Relaxed structures from a DFT study of interstitial Fe at the 90° Shockley partial in Si (Fd-3m)

They can include metastable forms and reference structures, such as a clean host or a free molecule. Learned potentials proposed many of the starting structures, and made any amorphous part.

The defect in the dipole's cell (FeSi576, charge +1, net moment 3 μB), relaxed in r2SCAN:
577
Lattice="18.8602 -18.9094 0.0129 21.0645 18.9094 -0.0214 0 0 15.3992" pbc="T T T"
Si 19.641 -16.148 0.019
Si 21.829 -15.348 0.019
Si 15.074 -12.989 0.015
Si 21.738 -12.991 0.014
Si 17.296 -12.198 0.017
Si 23.923 -12.164 0.013
Si 10.55 -9.858 0.018
Si 17.263 -9.834 0.013
Si 23.896 -9.822 0.009
Si 19.489 -9.051 0.011
Si 19.52 -6.691 0.011
Si 26.121 -6.705 0.001
Si 8.259 -5.882 0.01
Si 15.072 -5.895 0.005
Si 21.748 -5.902 0.008
Si 28.336 -5.944 0.028
Si 28.361 -3.598 0.03
Si 15.169 -3.529 0.004
Si 21.852 -3.543 0.008
Si 3.678 -2.757 0.02
Si 17.444 -2.757 0.005
Si 24.088 -2.752 0.001
Si 17.741 -0.408 0.013
Si 1.083 0.398 0.03
Si 19.979 0.398 -0.005
Si 20.26 2.748 0.006
Si 34.02 2.713 0.018
Si 7.339 2.788 0.001
Si 13.745 2.891 0.017
Si 22.508 3.545 0.006
Si 15.955 3.6 0.007
Si 36.229 3.557 0.005
Si 16.018 5.934 0.01
Si 22.617 5.903 0.004
Si 29.357 5.852 0.027
Si 18.227 6.708 0.003
Si 24.86 6.682 0.008
Si 31.61 6.651 0.002
Si 24.892 9.048 0.004
Si 11.642 9.052 -0.006
Si 18.249 9.054 0.006
Si 13.855 9.794 0.033
Si 20.456 9.849 -0.001
Si 27.126 9.832 0.015
Si 20.422 12.204 -0.003
Si 27.102 12.207 0.001
Si 16.026 12.934 -0.009
Si 22.63 12.996 -0.005
Si 22.534 15.354 -0.008
Si 18.097 16.134 -0.018
Si 3.348 -0.398 0.081
Si 7.629 0.426 0.072
Si 29.314 3.459 0.066
Si 13.846 12.123 0.088
Si 30.579 -2.88 0.178
Si 13.35 0.61 0.263
Si 31.216 -0.581 0.703
Si 11.136 0.613 1.254
Si 33.389 -0.594 1.699
Si 11.72 -3.423 1.806
Si 10.578 2.864 1.76
Si 16.325 -16.143 1.942
Si 18.526 -15.343 1.944
Si 18.424 -12.986 1.939
Si 25.024 -12.961 1.923
Si 13.899 -12.252 1.939
Si 20.631 -12.198 1.937
Si 13.893 -9.859 1.93
Si 20.597 -9.842 1.933
Si 27.186 -9.823 1.908
Si 16.134 -9.061 1.94
Si 29.405 -9.102 1.928
Si 9.431 -9.037 1.944
Si 22.805 -9.044 1.935
Si 29.4 -6.781 1.938
Si 16.167 -6.685 1.941
Si 22.832 -6.694 1.932
Si 9.435 -6.633 1.931
Si 18.415 -5.907 1.937
Si 25.047 -5.913 1.927
Si 11.687 -5.822 1.869
Si 25.135 -3.562 1.928
Si 4.832 -3.534 1.948
Si 18.519 -3.544 1.94
Si 33.764 -2.891 1.94
Si 20.771 -2.751 1.93
Si 14.058 -2.701 1.908
Si 21.047 -0.4 1.914
Si 27.608 -0.435 1.883
Si 23.318 0.392 1.866
Si 37.712 0.405 1.915
Si 23.618 2.741 1.92
Si 4.075 2.76 1.934
Si 16.968 2.752 1.937
Si 32.734 3.387 1.933
Si 19.194 3.545 1.934
Si 25.909 3.495 1.92
Si 6.227 3.606 1.905
Si 12.712 3.725 1.922
Si 32.722 5.804 1.922
Si 19.298 5.9 1.93
Si 25.986 5.872 1.922
Si 12.735 6.031 1.932
Si 14.952 6.725 1.938
Si 21.521 6.698 1.929
Si 8.342 6.764 1.862
Si 28.265 9.038 1.94
Si 21.556 9.057 1.927
Si 17.154 9.843 1.93
Si 23.78 9.847 1.926
Si 17.12 12.186 1.932
Si 23.755 12.212 1.924
Si 19.31 12.988 1.923
Si 25.978 13.01 1.927
Si 19.205 15.338 1.912
Si 21.392 16.144 1.913
Si 21.083 18.503 1.926
Si 31.591 -6.015 2.024
Si 27.351 -2.79 1.963
Si 7.056 -2.706 1.956
Si 14.531 -0.374 2.01
Si 4.479 0.414 2.001
Si 16.75 0.399 1.961
Si 30.385 2.643 2.031
Si 28.245 6.641 1.966
Si 14.96 9.05 1.954
Si 31.596 -3.686 2.097
Si 6.791 -0.34 2.107
Si 29.8 0.335 2.317
Si 11.234 -0.343 3.463
Si 34.281 0.351 3.705
Si 9.468 3.68 3.695
Si 26.088 -9.074 3.84
Si 12.777 -9.029 3.847
Si 12.793 -6.63 3.825
Si 24.075 -2.759 3.849
Si 10.658 -2.649 3.754
Si 24.297 -0.405 3.824
Si 36.583 -0.414 3.793
Si 1.104 0.406 3.847
Si 26.515 0.37 3.777
Si 33.991 2.713 3.833
Si 13.686 2.779 3.828
Si 22.523 3.541 3.846
Si 36.215 3.538 3.837
Si 22.628 5.905 3.848
Si 9.45 6.004 3.764
Si 24.874 6.686 3.845
Si 24.909 9.062 3.846
Si 20.414 12.194 3.849
Si 27.145 12.256 3.848
Si 22.62 12.986 3.846
Si 22.516 15.342 3.839
Si 18.113 16.147 3.84
Si 19.648 -16.145 3.869
Si 21.833 -15.342 3.87
Si 15.067 -13.006 3.859
Si 21.734 -12.992 3.862
Si 17.291 -12.21 3.862
Si 23.926 -12.196 3.858
Si 10.548 -9.868 3.863
Si 23.889 -9.853 3.856
Si 17.264 -9.846 3.859
Si 19.489 -9.06 3.858
Si 19.521 -6.7 3.857
Si 26.09 -6.746 3.851
Si 28.305 -6.045 3.857
Si 15.055 -5.869 3.864
Si 21.745 -5.905 3.856
Si 8.321 -5.801 3.864
Si 28.33 -3.739 3.865
Si 21.849 -3.55 3.852
Si 34.825 -3.617 3.889
Si 15.129 -3.493 3.87
Si 8.309 -3.387 3.854
Si 3.652 -2.765 3.863
Si 17.423 -2.744 3.866
Si 3.335 -0.405 3.87
Si 17.726 -0.395 3.922
Si 13.432 0.423 3.902
Si 19.998 0.396 3.873
Si 20.272 2.748 3.855
Si 26.985 2.699 3.876
Si 7.294 2.891 3.857
Si 15.903 3.547 3.858
Si 29.357 5.824 3.914
Si 15.996 5.897 3.861
Si 31.608 6.637 3.855
Si 18.209 6.685 3.853
Si 11.642 6.768 3.852
Si 18.239 9.036 3.852
Si 11.638 9.087 3.86
Si 13.856 9.81 3.877
Si 20.446 9.838 3.852
Si 27.148 9.865 3.856
Si 13.844 12.134 3.911
Si 16.021 12.951 3.865
Si 30.462 -2.873 4.021
Si 29.321 3.423 3.978
Si 7.703 0.601 4.123
Si 29.909 -0.623 4.527
Si 9.907 0.605 5.123
Si 27.697 -0.617 5.523
Si 10.445 2.849 5.628
Si 11.71 -3.434 5.739
Si 33.418 -0.43 5.72
Si 37.707 0.4 5.711
Si 8.356 6.744 5.714
Si 21.109 18.511 5.746
Si 16.303 -16.152 5.788
Si 18.51 -15.354 5.793
Si 18.414 -12.996 5.79
Si 25.022 -12.946 5.796
Si 13.942 -12.203 5.783
Si 20.623 -12.207 5.789
Si 20.587 -9.852 5.786
Si 13.916 -9.828 5.77
Si 27.193 -9.833 5.76
Si 22.795 -9.061 5.78
Si 29.398 -9.07 5.794
Si 9.429 -9.045 5.789
Si 16.152 -9.046 5.782
Si 16.181 -6.679 5.778
Si 22.816 -6.715 5.782
Si 29.397 -6.748 5.802
Si 9.434 -6.644 5.785
Si 31.601 -6.007 5.842
Si 18.426 -5.905 5.781
Si 25.026 -5.946 5.775
Si 11.681 -5.831 5.763
Si 25.089 -3.611 5.777
Si 4.814 -3.549 5.78
Si 18.534 -3.547 5.779
Si 27.298 -2.899 5.768
Si 20.784 -2.751 5.779
Si 33.705 -2.793 5.784
Si 7.025 -2.708 5.771
Si 14.019 -2.696 5.818
Si 21.068 -0.402 5.791
Si 4.317 0.408 5.823
Si 16.592 0.403 5.846
Si 23.307 0.403 5.773
Si 16.956 2.744 5.784
Si 4.078 2.772 5.783
Si 23.6 2.753 5.78
Si 19.189 3.538 5.777
Si 25.873 3.528 5.78
Si 32.859 3.513 5.787
Si 6.236 3.628 5.801
Si 12.658 3.58 5.754
Si 12.703 5.925 5.762
Si 19.296 5.898 5.778
Si 25.973 5.894 5.779
Si 32.785 5.886 5.775
Si 14.916 6.689 5.783
Si 21.522 6.689 5.774
Si 28.228 6.666 5.808
Si 14.939 9.028 5.797
Si 21.555 9.049 5.774
Si 28.258 9.053 5.786
Si 17.145 9.813 5.777
Si 23.779 9.836 5.772
Si 17.124 12.154 5.775
Si 23.749 12.201 5.769
Si 19.307 12.986 5.772
Si 25.969 12.997 5.77
Si 19.22 15.343 5.766
Si 21.406 16.148 5.767
Si 31.583 -3.685 5.888
Si 6.526 -0.374 5.884
Si 14.268 -0.336 5.947
Si 30.636 2.682 5.885
Si 31.233 0.373 6.165
Si 9.813 -0.374 7.309
Si 26.783 0.333 7.54
Si 10.408 -2.682 7.596
Si 24.458 -0.412 7.641
Si 34.522 0.376 7.604
Si 9.464 3.672 7.587
Si 9.441 5.995 7.641
Si 19.641 -16.148 7.719
Si 21.829 -15.348 7.719
Si 15.073 -12.992 7.714
Si 21.738 -12.991 7.713
Si 17.295 -12.199 7.716
Si 23.923 -12.163 7.712
Si 10.55 -9.859 7.716
Si 17.263 -9.835 7.712
Si 23.898 -9.822 7.708
Si 19.489 -9.051 7.711
Si 12.786 -9.049 7.697
Si 26.105 -9.042 7.685
Si 12.815 -6.664 7.674
Si 19.52 -6.691 7.711
Si 26.126 -6.703 7.699
Si 8.259 -5.882 7.709
Si 15.071 -5.895 7.705
Si 21.748 -5.902 7.708
Si 28.337 -5.936 7.72
Si 28.384 -3.591 7.729
Si 34.816 -3.636 7.678
Si 8.184 -3.509 7.698
Si 15.169 -3.53 7.704
Si 21.854 -3.543 7.708
Si 3.677 -2.756 7.722
Si 17.444 -2.757 7.704
Si 24.09 -2.753 7.7
Si 17.742 -0.409 7.714
Si 36.729 -0.409 7.664
Si 1.084 0.398 7.733
Si 19.981 0.397 7.695
Si 20.26 2.747 7.706
Si 27.026 2.694 7.666
Si 34.019 2.711 7.713
Si 7.339 2.789 7.701
Si 13.745 2.891 7.715
Si 29.332 3.436 7.74
Si 22.508 3.545 7.704
Si 15.955 3.599 7.705
Si 36.228 3.553 7.705
Si 29.363 5.835 7.719
Si 16.018 5.933 7.706
Si 22.617 5.903 7.703
Si 31.61 6.649 7.698
Si 11.645 6.735 7.682
Si 18.226 6.709 7.704
Si 24.86 6.681 7.704
Si 24.892 9.048 7.702
Si 11.643 9.057 7.689
Si 18.248 9.056 7.706
Si 13.85 9.815 7.721
Si 20.456 9.849 7.699
Si 27.126 9.833 7.711
Si 20.421 12.205 7.697
Si 27.102 12.208 7.7
Si 16.022 12.938 7.689
Si 22.629 12.996 7.696
Si 22.533 15.354 7.695
Si 18.108 16.136 7.687
Si 30.596 -2.86 7.842
Si 3.349 -0.397 7.783
Si 7.63 0.427 7.771
Si 13.832 12.146 7.75
Si 13.35 0.61 7.962
Si 31.142 -0.618 8.346
Si 11.136 0.613 8.953
Si 33.338 -0.605 9.356
Si 11.72 -3.423 9.505
Si 10.578 2.864 9.459
Si 16.325 -16.143 9.642
Si 18.526 -15.343 9.644
Si 18.423 -12.986 9.638
Si 25.023 -12.962 9.622
Si 13.9 -12.249 9.637
Si 20.631 -12.197 9.636
Si 13.894 -9.857 9.629
Si 20.598 -9.842 9.633
Si 27.185 -9.824 9.605
Si 16.135 -9.06 9.639
Si 29.403 -9.102 9.624
Si 9.431 -9.036 9.641
Si 22.806 -9.043 9.634
Si 29.398 -6.783 9.629
Si 16.168 -6.684 9.641
Si 22.834 -6.693 9.632
Si 9.435 -6.632 9.629
Si 18.416 -5.907 9.637
Si 25.049 -5.912 9.624
Si 11.688 -5.821 9.568
Si 25.141 -3.561 9.627
Si 4.832 -3.534 9.649
Si 18.52 -3.544 9.64
Si 33.754 -2.892 9.617
Si 20.771 -2.751 9.629
Si 14.058 -2.701 9.608
Si 21.051 -0.4 9.614
Si 27.62 -0.431 9.588
Si 23.324 0.391 9.564
Si 37.708 0.405 9.616
Si 23.618 2.741 9.617
Si 4.075 2.76 9.634
Si 16.968 2.753 9.636
Si 32.737 3.396 9.627
Si 19.193 3.546 9.633
Si 25.909 3.496 9.609
Si 6.227 3.606 9.605
Si 12.712 3.725 9.62
Si 32.723 5.81 9.619
Si 19.298 5.9 9.629
Si 25.986 5.873 9.619
Si 12.735 6.032 9.629
Si 14.952 6.726 9.631
Si 21.521 6.698 9.627
Si 8.341 6.763 9.561
Si 28.265 9.039 9.634
Si 14.959 9.05 9.636
Si 21.555 9.057 9.626
Si 17.152 9.847 9.631
Si 23.78 9.847 9.625
Si 17.116 12.193 9.63
Si 23.755 12.212 9.623
Si 19.308 12.989 9.624
Si 25.978 13.01 9.626
Si 19.203 15.339 9.618
Si 21.39 16.144 9.619
Si 21.08 18.503 9.628
Si 31.592 -6.028 9.709
Si 27.358 -2.788 9.657
Si 7.057 -2.706 9.656
Si 14.531 -0.374 9.709
Si 4.48 0.414 9.701
Si 16.749 0.399 9.66
Si 30.392 2.655 9.723
Si 28.245 6.642 9.651
Si 31.594 -3.707 9.755
Si 6.792 -0.34 9.807
Si 29.821 0.345 9.999
Si 11.235 -0.343 11.162
Si 34.245 0.341 11.369
Si 9.468 3.678 11.394
Si 26.089 -9.073 11.537
Si 12.778 -9.027 11.546
Si 26.093 -6.744 11.548
Si 12.793 -6.628 11.524
Si 28.309 -6.038 11.548
Si 24.076 -2.759 11.545
Si 10.659 -2.649 11.453
Si 24.299 -0.406 11.526
Si 36.563 -0.414 11.488
Si 1.104 0.406 11.546
Si 26.518 0.378 11.473
Si 33.987 2.712 11.526
Si 13.686 2.78 11.527
Si 22.522 3.542 11.543
Si 36.213 3.537 11.537
Si 22.628 5.905 11.547
Si 9.448 6.001 11.462
Si 24.874 6.687 11.542
Si 24.909 9.063 11.545
Si 20.413 12.194 11.547
Si 27.146 12.255 11.546
Si 22.62 12.986 11.546
Si 22.517 15.342 11.541
Si 18.096 16.149 11.544
Si 19.648 -16.145 11.569
Si 21.834 -15.342 11.57
Si 15.066 -13.006 11.557
Si 21.734 -12.992 11.562
Si 17.29 -12.211 11.561
Si 23.927 -12.196 11.557
Si 10.548 -9.862 11.562
Si 23.889 -9.852 11.555
Si 17.263 -9.846 11.559
Si 19.489 -9.06 11.558
Si 19.522 -6.7 11.556
Si 15.056 -5.868 11.563
Si 21.746 -5.905 11.555
Si 8.322 -5.802 11.564
Si 28.328 -3.727 11.571
Si 21.849 -3.55 11.551
Si 34.796 -3.6 11.58
Si 15.129 -3.492 11.569
Si 8.31 -3.387 11.554
Si 3.653 -2.766 11.564
Si 17.423 -2.743 11.566
Si 3.335 -0.406 11.57
Si 17.725 -0.394 11.621
Si 13.432 0.423 11.601
Si 19.997 0.397 11.571
Si 20.272 2.748 11.554
Si 26.973 2.708 11.573
Si 7.294 2.89 11.556
Si 15.903 3.549 11.556
Si 29.297 3.455 11.642
Si 29.351 5.848 11.606
Si 15.995 5.9 11.558
Si 31.609 6.644 11.551
Si 18.208 6.686 11.552
Si 11.641 6.763 11.55
Si 18.238 9.037 11.55
Si 11.636 9.082 11.555
Si 13.861 9.785 11.569
Si 20.446 9.838 11.551
Si 27.149 9.864 11.553
Si 13.856 12.103 11.581
Si 16.018 12.961 11.568
Si 30.475 -2.883 11.668
Si 7.704 0.6 11.823
Si 29.893 -0.591 12.212
Si 9.907 0.605 12.823
Si 27.687 -0.605 13.233
Si 10.445 2.848 13.327
Si 11.71 -3.433 13.439
Si 33.419 -0.404 13.417
Si 37.699 0.4 13.403
Si 8.353 6.735 13.413
Si 21.104 18.511 13.442
Si 16.301 -16.151 13.487
Si 18.51 -15.354 13.492
Si 18.414 -12.995 13.49
Si 25.019 -12.951 13.495
Si 13.945 -12.199 13.483
Si 20.623 -12.207 13.488
Si 20.588 -9.852 13.486
Si 13.916 -9.824 13.47
Si 27.183 -9.844 13.459
Si 22.796 -9.061 13.479
Si 29.39 -9.095 13.494
Si 9.429 -9.043 13.489
Si 16.153 -9.045 13.481
Si 29.362 -6.776 13.501
Si 16.182 -6.678 13.477
Si 22.817 -6.714 13.481
Si 9.434 -6.643 13.485
Si 31.601 -6.164 13.546
Si 18.427 -5.905 13.48
Si 25.029 -5.945 13.474
Si 11.682 -5.83 13.463
Si 31.57 -3.883 13.533
Si 4.817 -3.551 13.48
Si 25.086 -3.609 13.476
Si 18.533 -3.547 13.479
Si 27.295 -2.89 13.469
Si 20.783 -2.751 13.478
Si 33.67 -2.805 13.499
Si 7.026 -2.709 13.47
Si 14.019 -2.696 13.517
Si 21.065 -0.401 13.489
Si 4.317 0.406 13.522
Si 16.591 0.405 13.545
Si 23.303 0.405 13.471
Si 16.956 2.746 13.484
Si 4.077 2.77 13.482
Si 23.597 2.755 13.479
Si 19.19 3.538 13.476
Si 25.868 3.535 13.48
Si 32.867 3.524 13.485
Si 6.234 3.625 13.5
Si 12.659 3.579 13.454
Si 12.703 5.924 13.462
Si 19.296 5.897 13.476
Si 25.97 5.9 13.479
Si 32.786 5.898 13.474
Si 14.917 6.685 13.484
Si 21.523 6.689 13.473
Si 28.224 6.673 13.509
Si 14.942 9.024 13.498
Si 21.555 9.049 13.473
Si 28.257 9.057 13.486
Si 17.146 9.813 13.476
Si 23.78 9.835 13.472
Si 17.123 12.155 13.473
Si 23.75 12.2 13.468
Si 19.307 12.987 13.471
Si 25.971 12.995 13.47
Si 19.212 15.343 13.464
Si 21.4 16.148 13.466
Si 6.526 -0.375 13.583
Si 14.267 -0.335 13.646
Si 30.597 2.794 13.567
Fe 31.373 -1.659 13.715
Si 31.235 0.569 13.988
Si 9.814 -0.375 15.009
Si 26.769 0.341 15.246
Si 10.408 -2.682 15.296
Si 24.448 -0.409 15.339
Si 34.528 0.378 15.318
Si 9.464 3.671 15.287
Si 9.44 5.993 15.341
Si 12.786 -9.048 15.398
Si 26.105 -9.045 15.385
Si 12.815 -6.664 15.374
Si 34.795 -3.639 15.391
Si 8.184 -3.509 15.398
Si 36.734 -0.411 15.36
Si 27.015 2.702 15.368
Si 11.645 6.73 15.383
